Relaxed structures: Fdd2 PtF4(110) on F-43m AlAs(110)

3 cells of PtF4(110) on 5 of AlAs(110), with [001] along [001]; the film is strained by +2.4% and +0.3% in the plane and −0.4% along its normal. The learned potential PET-MAD placed the film on the substrate, for up to three pairs of terminations. DFT then relaxed up to 6 Å on each side of the interface, with the rest of the substrate held and the rest of the film rigid, and the same atoms of each slab alone.

The strained slab of Fdd2 PtF4(110) alone (144 F and 36 Pt atoms), relaxed in r2SCAN+rVV10:
180
Lattice="0 5.6672 0 -20.0365 0 0 0 0 33.6" pbc="T T F"
F -15.917 1.705 6.611
F -9.24 1.705 6.612
F -2.558 1.705 6.611
F -19.667 1.995 6.927
F -12.988 1.994 6.928
F -6.31 1.994 6.928
F -10.876 0.335 8.25
F -17.564 3.069 8.249
F -10.885 3.071 8.248
F -4.206 3.067 8.248
F -17.554 0.338 8.251
F -4.196 0.338 8.25
Pt -16.177 1.598 8.467
Pt -9.5 1.596 8.468
Pt -2.818 1.597 8.467
Pt -19.513 2.964 8.496
Pt -12.833 2.963 8.498
Pt -6.155 2.963 8.496
F -14.787 0.341 8.645
F -8.11 0.341 8.646
F -1.429 0.34 8.645
F -14.787 3.069 8.693
F -8.109 3.065 8.693
F -1.43 3.069 8.693
F -19.341 4.433 9.896
F -12.661 4.433 9.896
F -5.984 4.433 9.895
F -19.275 1.844 9.958
F -12.596 1.844 9.959
F -5.917 1.844 9.958
F -16.491 1.585 10.467
F -9.814 1.586 10.468
F -3.132 1.586 10.467
F -16.468 4.511 10.458
F -9.79 4.511 10.459
F -3.11 4.511 10.459
F -14.343 0.193 11.575
F -7.664 0.192 11.575
F -0.984 0.195 11.575
F -14.32 3.104 11.604
F -7.639 3.106 11.604
F -0.961 3.106 11.604
Pt -16.293 0.118 11.828
Pt -9.615 0.118 11.828
Pt -2.935 0.118 11.828
Pt -19.644 4.382 11.84
Pt -12.965 4.38 11.84
Pt -6.284 4.382 11.841
F -18.251 0.19 12.057
F -11.573 0.19 12.057
F -4.893 0.192 12.057
F -18.273 3.126 12.092
F -11.595 3.124 12.092
F -4.915 3.125 12.092
F -16.123 1.608 13.195
F -9.444 1.608 13.195
F -2.766 1.608 13.195
F -16.057 4.513 13.198
F -9.378 4.513 13.198
F -2.699 4.513 13.198
F -19.908 1.689 13.736
F -13.229 1.689 13.736
F -6.551 1.689 13.736
F -19.963 4.45 13.772
F -13.285 4.45 13.772
F -6.606 4.45 13.772
F -17.758 0.274 14.884
F -11.079 0.274 14.884
F -4.4 0.274 14.884
F -17.82 3.004 14.873
F -11.141 3.004 14.873
F -4.462 3.004 14.873
Pt -16.418 1.551 15.139
Pt -9.739 1.551 15.139
Pt -3.06 1.551 15.139
Pt -19.764 2.945 15.133
Pt -13.086 2.945 15.133
Pt -6.407 2.945 15.133
F -15.047 0.277 15.371
F -8.368 0.277 15.371
F -1.689 0.277 15.371
F -15.042 3.04 15.381
F -8.363 3.04 15.381
F -1.685 3.04 15.381
F -19.524 1.68 16.51
F -12.845 1.68 16.51
F -6.166 1.68 16.51
F -19.59 4.442 16.508
F -12.911 4.442 16.508
F -6.233 4.442 16.508
F -16.696 4.522 17.049
F -10.018 4.522 17.049
F -3.339 4.522 17.049
F -16.752 1.616 17.084
F -10.073 1.616 17.084
F -3.394 1.616 17.084
F -14.608 0.171 18.185
F -7.929 0.171 18.185
F -1.25 0.171 18.185
F -14.546 3.107 18.196
F -7.867 3.107 18.196
F -1.188 3.107 18.196
Pt -16.553 0.112 18.446
Pt -9.874 0.112 18.446
Pt -3.195 0.112 18.446
Pt -19.885 4.384 18.451
Pt -13.206 4.384 18.451
Pt -6.527 4.384 18.451
F -18.509 0.207 18.694
F -11.83 0.207 18.694
F -5.152 0.207 18.694
F -18.514 3.111 18.683
F -11.835 3.111 18.683
F -5.156 3.111 18.683
F -16.378 1.608 19.821
F -9.7 1.608 19.821
F -3.021 1.608 19.821
F -16.312 4.513 19.823
F -9.633 4.513 19.823
F -2.954 4.513 19.823
F -13.485 1.689 20.361
F -6.806 1.689 20.361
F -0.127 1.689 20.361
F -13.54 4.45 20.397
F -6.861 4.45 20.397
F -0.182 4.45 20.397
F -18.028 0.229 21.496
F -11.349 0.229 21.496
F -4.67 0.229 21.496
F -18.069 3.002 21.578
F -11.39 3.002 21.578
F -4.712 3.002 21.578
Pt -16.679 1.506 21.761
Pt -10 1.506 21.761
Pt -3.321 1.506 21.761
Pt -20.027 2.94 21.767
Pt -13.348 2.94 21.767
Pt -6.669 2.94 21.767
F -15.306 0.242 21.946
F -8.628 0.242 21.946
F -1.949 0.242 21.946
F -15.301 2.997 22.002
F -8.622 2.997 22.002
F -1.944 2.997 22.002
F -19.86 1.633 23.101
F -13.181 1.633 23.101
F -6.502 1.633 23.101
F -19.896 4.374 23.181
F -13.217 4.374 23.181
F -6.539 4.374 23.181
F -17.029 4.669 23.641
F -10.35 4.669 23.641
F -3.671 4.669 23.641
F -16.944 1.485 23.696
F -10.265 1.485 23.696
F -3.586 1.485 23.696
F -14.873 0.123 25.023
F -8.194 0.123 25.023
F -1.516 0.123 25.023
F -14.851 3.046 25.017
F -8.173 3.046 25.017
F -1.494 3.046 25.017
Pt -16.828 0.05 25.2
Pt -10.149 0.05 25.2
Pt -3.47 0.05 25.2
Pt -13.48 4.32 25.191
Pt -6.801 4.32 25.191
Pt -0.123 4.32 25.191
F -18.783 3.053 25.344
F -12.104 3.053 25.344
F -5.425 3.053 25.344
F -18.78 0.131 25.402
F -12.101 0.131 25.402
F -5.422 0.131 25.402
F -16.686 5.152 26.944
F -10.008 5.152 26.944
F -3.329 5.152 26.944
F -13.699 4.361 27.05
F -7.021 4.361 27.05
F -0.342 4.361 27.05
